Relaxed point defects in Pt2Ge5 (C2/c)

Each is one defect in a periodic cell, named by the atoms that it adds and removes. Nearby atoms may have rearranged, and its site needn't be the most stable one. Unless it was free, the lattice is the bulk crystal's, which may come from another functional.

One interstitial Co atom (CoGe50Pt20), relaxed in LDA with the lattice free:
71
Lattice="8.5735 3.1147 -5.8111 6.653 -9.3442 0.0223 3.8434 -6.2276 -11.6614" pbc="T T T"
Co 16.124 -8.864 -16.462
Ge 11.91 -3.461 -16.03
Pt 16.82 -11.051 -15.097
Ge 12.674 -6.984 -14.707
Ge 10.212 -5.491 -14.399
Pt 12.857 -10.869 -13.966
Pt 12.805 -4.636 -13.922
Ge 15.069 -11.699 -13.212
Ge 10.966 -9.04 -13.124
Ge 11.001 -2.874 -13.062
Ge 13.552 -8.601 -12.961
Ge 6.899 -5.453 -12.982
Pt 9.227 -10.822 -12.357
Pt 15.782 -7.767 -12.258
Pt 9.125 -4.63 -12.273
Ge 11.728 -11.676 -11.853
Ge 11.739 -5.481 -11.801
Ge 9.276 -13.244 -11.548
Ge 9.307 -6.978 -11.489
Ge 15.938 -10.109 -11.443
Pt 11.86 -7.836 -11.034
Pt 5.157 -4.666 -11.047
Ge 7.294 -9.784 -10.554
Ge 7.404 -3.869 -10.356
Ge 14.082 -7.019 -10.308
Ge 9.968 -9.691 -10.177
Ge 10 -3.404 -10.193
Ge 12.576 -10.112 -10.051
Ge 5.904 -6.907 -10.038
Ge 12.591 -3.879 -10.028
Pt 8.153 -7.789 -9.375
Pt 8.157 -1.607 -9.365
Ge 10.745 -7.024 -8.924
Ge 4.095 -3.889 -8.892
Ge 10.814 -0.784 -8.827
Ge 8.293 -5.454 -8.588
Ge 8.315 -11.747 -8.526
Ge 14.967 -8.609 -8.543
Pt 10.866 -4.679 -8.156
Pt 10.905 -10.878 -8.097
Ge 13.112 -5.512 -7.453
Ge 6.462 -8.606 -7.434
Ge 6.48 -2.363 -7.424
Ge 9.036 -9.064 -7.298
Ge 9.073 -2.82 -7.297
Ge 11.614 -8.599 -7.145
Ge 4.995 -5.465 -7.147
Ge 11.669 -2.506 -7.064
Pt 13.83 -7.766 -6.433
Pt 7.225 -4.634 -6.45
Ge 9.761 -5.521 -6.048
Ge 3.168 -2.369 -5.987
Ge 9.748 0.829 -5.978
Ge 7.335 -6.996 -5.678
Ge 7.319 -0.771 -5.658
Pt 9.927 -7.855 -5.203
Pt 3.273 -4.719 -5.186
Pt 9.802 -1.533 -5.209
Ge 12.138 -7.019 -4.472
Ge 5.519 -3.873 -4.525
Ge 8.083 -9.646 -4.377
Ge 8.091 -3.381 -4.374
Ge 10.642 -4.038 -4.228
Ge 4.005 -0.763 -4.213
Pt 6.263 -7.837 -3.56
Pt 6.232 -1.603 -3.531
Ge 8.838 -6.995 -3.086
Ge 6.407 -5.478 -2.788
Pt 2.285 -1.499 -2.29
Ge 4.511 -2.336 -1.565
Ge 7.131 -9.033 -1.465
